Relaxed structures from a DFT study of Cu substituting for Al at the Σ3 (112)[1-10] symmetric tilt grain boundary in CsCl-type RuAl

They can include metastable forms and reference structures, such as a clean host or a free molecule. Learned potentials proposed many of the starting structures, and made any amorphous part.

A slab (Al87CuRu88, net moment 11.5 μB), relaxed in r2SCAN with the first 24 atoms held:
176
Lattice="8.4373 5.1668 0 -8.4373 5.1668 0 0 0 38.54" pbc="T T F"
Al -1.054 2.571 17.3
Al 3.165 2.571 17.3
Al -1.054 7.738 17.3
Al 3.165 7.738 17.3
Ru -5.272 5.135 17.399
Ru -1.054 5.135 17.399
Ru 3.165 5.136 17.399
Ru 7.383 5.135 17.399
Al 1.055 0.956 18.665
Ru -3.163 3.521 18.657
Ru 1.055 3.522 18.657
Ru 5.274 3.521 18.657
Al -3.163 6.123 18.665
Al 1.055 6.123 18.665
Al 5.274 6.123 18.665
Ru 1.055 8.688 18.657
Ru -5.272 5.139 19.915
Ru -1.054 5.139 19.915
Ru 3.165 5.139 19.915
Ru 7.383 5.139 19.915
Al -1.054 2.576 20.02
Al 3.165 2.576 20.02
Al -1.054 7.743 20.02
Al 3.165 7.743 20.02
Al -3.165 2.476 6.499
Al 1.054 2.476 6.499
Ru -7.38 5.081 6.529
Ru -3.161 5.081 6.529
Ru 1.057 5.081 6.529
Ru 5.276 5.081 6.529
Al -3.165 7.643 6.499
Al 1.054 7.643 6.499
Ru -5.274 3.547 7.521
Ru -1.055 3.547 7.521
Ru 3.163 3.547 7.521
Ru -1.055 8.714 7.521
Al -1.052 0.947 7.648
Al -5.271 6.114 7.648
Al -1.052 6.114 7.648
Al 3.166 6.114 7.648
Ru 1.056 1.721 8.864
Al -3.163 4.294 8.901
Al 1.055 4.294 8.901
Al 5.274 4.294 8.901
Ru -3.162 6.888 8.864
Ru 1.056 6.888 8.864
Ru 5.275 6.888 8.864
Al 1.055 9.461 8.901
Al -1.053 2.615 10.022
Al 3.166 2.615 10.022
Al -1.053 7.781 10.022
Al 3.166 7.782 10.022
Ru -5.273 5.185 10.065
Ru -1.054 5.185 10.065
Ru 3.165 5.185 10.065
Ru 7.383 5.185 10.065
Al 1.056 0.852 11.297
Ru -3.163 3.432 11.286
Ru 1.055 3.432 11.286
Ru 5.274 3.432 11.286
Al -3.163 6.018 11.297
Al 1.056 6.018 11.297
Al 5.275 6.018 11.297
Ru 1.055 8.599 11.286
Ru -1.054 1.729 12.478
Al -5.273 4.314 12.492
Al -1.054 4.314 12.492
Al 3.164 4.314 12.492
Ru -5.272 6.896 12.478
Ru -1.054 6.896 12.478
Ru 3.165 6.896 12.478
Al -1.054 9.481 12.492
Al -3.163 2.566 13.734
Al 1.056 2.566 13.734
Ru -7.383 5.156 13.729
Ru -3.164 5.156 13.729
Ru 1.054 5.157 13.729
Ru 5.273 5.156 13.729
Al -3.163 7.732 13.734
Al 1.056 7.733 13.734
Al -1.056 0.874 14.909
Ru -5.273 3.45 14.921
Ru -1.054 3.45 14.921
Ru 3.164 3.45 14.921
Al -5.275 6.041 14.909
Al -1.056 6.041 14.909
Al 3.163 6.041 14.908
Ru -1.054 8.617 14.921
Al -3.164 4.267 16.141
Al 1.054 4.267 16.141
Al 5.273 4.267 16.141
Al 1.054 9.433 16.141
Ru 1.054 1.68 16.205
Ru -3.165 6.847 16.205
Ru 1.054 6.847 16.205
Ru 5.272 6.847 16.205
Ru 1.054 1.689 21.119
Ru -3.165 6.856 21.119
Ru 1.054 6.856 21.119
Ru 5.272 6.856 21.119
Al -3.164 4.278 21.181
Al 1.055 4.276 21.177
Al 5.273 4.277 21.179
Al 1.055 9.443 21.177
Al -1.057 0.875 22.401
Ru -5.272 3.455 22.394
Ru -1.054 3.455 22.394
Ru 3.164 3.455 22.395
Al -5.274 6.042 22.4
Al -1.057 6.042 22.4
Al 3.163 6.042 22.4
Ru -1.054 8.622 22.394
Al -3.163 2.582 23.592
Al 1.055 2.582 23.593
Ru -7.383 5.171 23.594
Ru -3.164 5.174 23.602
Ru 1.055 5.171 23.594
Ru 5.273 5.17 23.598
Al 1.055 7.75 23.593
Al -3.163 7.751 23.593
Ru -1.055 1.73 24.824
Al -5.274 4.313 24.818
Al -1.053 4.313 24.818
Al 3.164 4.313 24.822
Ru -5.269 6.897 24.823
Ru -1.056 6.897 24.824
Ru 3.166 6.896 24.824
Al -1.054 9.48 24.822
Al 1.056 0.862 26.032
Ru -3.163 3.447 26.047
Ru 1.054 3.444 26.049
Al 1.057 6.028 26.032
Al 5.275 6.031 26.038
Ru 1.057 8.611 26.05
Ru 5.275 3.444 26.052
Al -3.162 6.041 26.059
Al -1.057 2.586 27.247
Al 3.173 2.583 27.244
Ru -5.27 5.165 27.243
Ru -1.055 5.165 27.243
Al -1.061 7.75 27.245
Al 3.17 7.753 27.247
Ru 3.163 5.16 27.252
Ru 7.386 5.159 27.252
Ru 1.054 1.754 28.464
Al 1.056 4.344 28.509
Al -3.162 4.351 28.498
Al 5.276 4.351 28.517
Ru -3.163 6.943 28.545
Ru 1.057 6.921 28.464
Ru 5.275 6.917 28.479
Al 1.057 9.511 28.509
Al -1.04 0.842 29.612
Al -5.298 5.995 29.605
Al -1.028 5.993 29.605
Al 3.152 6.011 29.613
Ru -5.271 3.446 29.679
Ru -1.055 3.444 29.68
Ru 3.166 3.42 29.678
Ru -1.054 8.585 29.68
Al -3.164 2.74 30.883
Al 1.04 2.667 30.883
Al 1.074 7.833 30.884
Ru -7.394 5.267 31.034
Ru -3.164 5.333 31.007
Ru 1.066 5.266 31.033
Ru 5.273 5.348 31.023
Cu -3.164 7.949 31.022
Ru -5.263 6.777 31.949
Ru -1.063 6.779 31.947
Ru -1.084 1.615 31.981
Al 3.206 4.169 32.04
Ru 3.196 6.782 31.983
Al -1.098 9.337 32.041
Al -5.269 4.195 32.052
Al -1.06 4.196 32.051

A slab (Al87CuRu88, net moment 11.6 μB), relaxed in r2SCAN with the first 24 atoms held:
176
Lattice="8.4373 5.1668 0 -8.4373 5.1668 0 0 0 38.54" pbc="T T F"
Al -1.054 2.571 17.3
Al 3.165 2.571 17.3
Al -1.054 7.738 17.3
Al 3.165 7.738 17.3
Ru -5.272 5.135 17.399
Ru -1.054 5.135 17.399
Ru 3.165 5.136 17.399
Ru 7.383 5.135 17.399
Al 1.055 0.956 18.665
Ru -3.163 3.521 18.657
Ru 1.055 3.522 18.657
Ru 5.274 3.521 18.657
Al -3.163 6.123 18.665
Al 1.055 6.123 18.665
Al 5.274 6.123 18.665
Ru 1.055 8.688 18.657
Ru -5.272 5.139 19.915
Ru -1.054 5.139 19.915
Ru 3.165 5.139 19.915
Ru 7.383 5.139 19.915
Al -1.054 2.576 20.02
Al 3.165 2.576 20.02
Al -1.054 7.743 20.02
Al 3.165 7.743 20.02
Al -3.16 2.467 6.488
Al 1.05 2.467 6.489
Al -3.12 7.607 6.5
Al 1.008 7.607 6.5
Ru -3.154 5.049 6.59
Ru 1.048 5.05 6.591
Ru -7.409 5.053 6.559
Ru 5.304 5.053 6.556
Ru -5.287 3.543 7.503
Ru 3.176 3.542 7.504
Ru -1.055 3.606 7.53
Cu -1.054 6.223 7.512
Ru -1.055 8.788 7.515
Al -1.054 1.014 7.651
Al -5.286 6.111 7.651
Al 3.182 6.11 7.65
Ru 1.055 1.713 8.861
Al -3.187 4.264 8.934
Al 1.08 4.263 8.935
Al 5.262 4.28 8.928
Ru -3.161 6.856 8.863
Ru 1.055 6.855 8.863
Ru 5.276 6.882 8.861
Al 1.068 9.445 8.929
Al -1.053 2.63 10.034
Al 3.165 2.622 10.024
Ru -1.054 5.22 9.989
Al -1.053 7.796 10.015
Al 3.167 7.789 10.023
Ru -5.273 5.198 10.067
Ru 3.166 5.198 10.067
Ru 7.383 5.195 10.054
Al 1.053 0.85 11.3
Ru -3.162 3.431 11.298
Ru 1.054 3.431 11.298
Ru 5.272 3.426 11.289
Al -3.156 6.014 11.304
Al 1.049 6.014 11.304
Al 5.278 6.017 11.3
Ru 1.057 8.592 11.29
Ru -1.053 1.733 12.48
Al -5.274 4.316 12.492
Al -1.054 4.328 12.466
Al 3.165 4.316 12.492
Ru -5.274 6.897 12.478
Ru -1.053 6.897 12.475
Ru 3.167 6.897 12.477
Al -1.054 9.485 12.487
Al -3.164 2.561 13.74
Al 1.057 2.561 13.74
Ru -7.384 5.152 13.728
Ru -3.161 5.153 13.729
Ru 1.052 5.153 13.729
Ru 5.273 5.152 13.728
Al -3.163 7.729 13.736
Al 1.056 7.729 13.737
Al -1.056 0.873 14.909
Ru -5.273 3.449 14.922
Ru 3.165 3.45 14.922
Ru -1.054 3.451 14.916
Al -5.275 6.04 14.907
Al -1.056 6.041 14.908
Al 3.163 6.04 14.907
Ru -1.054 8.614 14.919
Al -3.163 4.265 16.142
Al 1.054 4.265 16.142
Al 5.274 4.265 16.141
Al 1.054 9.432 16.141
Ru 1.053 1.679 16.206
Ru -3.165 6.846 16.205
Ru 1.054 6.846 16.206
Ru 5.273 6.845 16.206
Ru 1.054 1.69 21.119
Ru -3.165 6.856 21.119
Ru 1.054 6.857 21.119
Ru 5.273 6.856 21.119
Al -3.164 4.277 21.177
Al 1.054 4.277 21.177
Al 5.273 4.277 21.177
Al 1.055 9.444 21.177
Al -1.056 0.877 22.4
Ru -5.273 3.458 22.395
Ru -1.055 3.458 22.395
Ru 3.164 3.458 22.395
Al -5.275 6.044 22.4
Al -1.056 6.044 22.4
Al 3.163 6.044 22.4
Ru -1.055 8.624 22.395
Al -3.163 2.584 23.592
Al 1.055 2.584 23.592
Ru -7.383 5.173 23.595
Ru -3.164 5.173 23.595
Ru 1.054 5.173 23.595
Ru 5.273 5.173 23.595
Al -3.163 7.751 23.592
Al 1.055 7.751 23.592
Ru -1.054 1.736 24.824
Al -5.273 4.319 24.824
Al -1.054 4.319 24.823
Al 3.164 4.319 24.824
Ru -5.272 6.902 24.823
Ru -1.054 6.902 24.823
Ru 3.165 6.902 24.823
Al -1.054 9.486 24.823
Al 1.056 0.862 26.032
Ru -3.163 3.444 26.049
Ru 1.056 3.444 26.049
Ru 5.274 3.444 26.049
Al -3.163 6.028 26.031
Al 1.056 6.029 26.032
Al 5.275 6.028 26.032
Ru 1.056 8.611 26.049
Al -1.053 2.59 27.25
Al 3.166 2.59 27.25
Ru -5.272 5.168 27.255
Ru -1.053 5.168 27.254
Ru 3.165 5.168 27.255
Ru 7.384 5.168 27.254
Al -1.053 7.757 27.25
Al 3.166 7.757 27.25
Ru 1.056 1.743 28.466
Al -3.162 4.339 28.51
Al 1.057 4.339 28.51
Al 5.276 4.339 28.51
Ru -3.163 6.91 28.466
Ru 1.056 6.91 28.466
Ru 5.274 6.91 28.466
Al 1.057 9.506 28.51
Al -1.054 0.86 29.637
Al -5.272 6.028 29.638
Al -1.054 6.027 29.637
Al 3.165 6.028 29.639
Ru -5.272 3.455 29.676
Ru -1.053 3.454 29.677
Ru 3.165 3.455 29.676
Ru -1.053 8.621 29.677
Al -3.163 2.676 30.885
Al 1.057 2.676 30.885
Al -3.163 7.843 30.885
Al 1.057 7.843 30.885
Ru -7.383 5.278 31.016
Ru -3.164 5.278 31.016
Ru 1.054 5.278 31.016
Ru 5.273 5.278 31.016
Ru -1.053 1.644 32.008
Al -5.274 4.207 32.041
Al -1.056 4.206 32.041
Al 3.163 4.207 32.041
Ru -5.272 6.812 32.009
Ru -1.053 6.811 32.008
Ru 3.166 6.812 32.01
Al -1.055 9.373 32.041
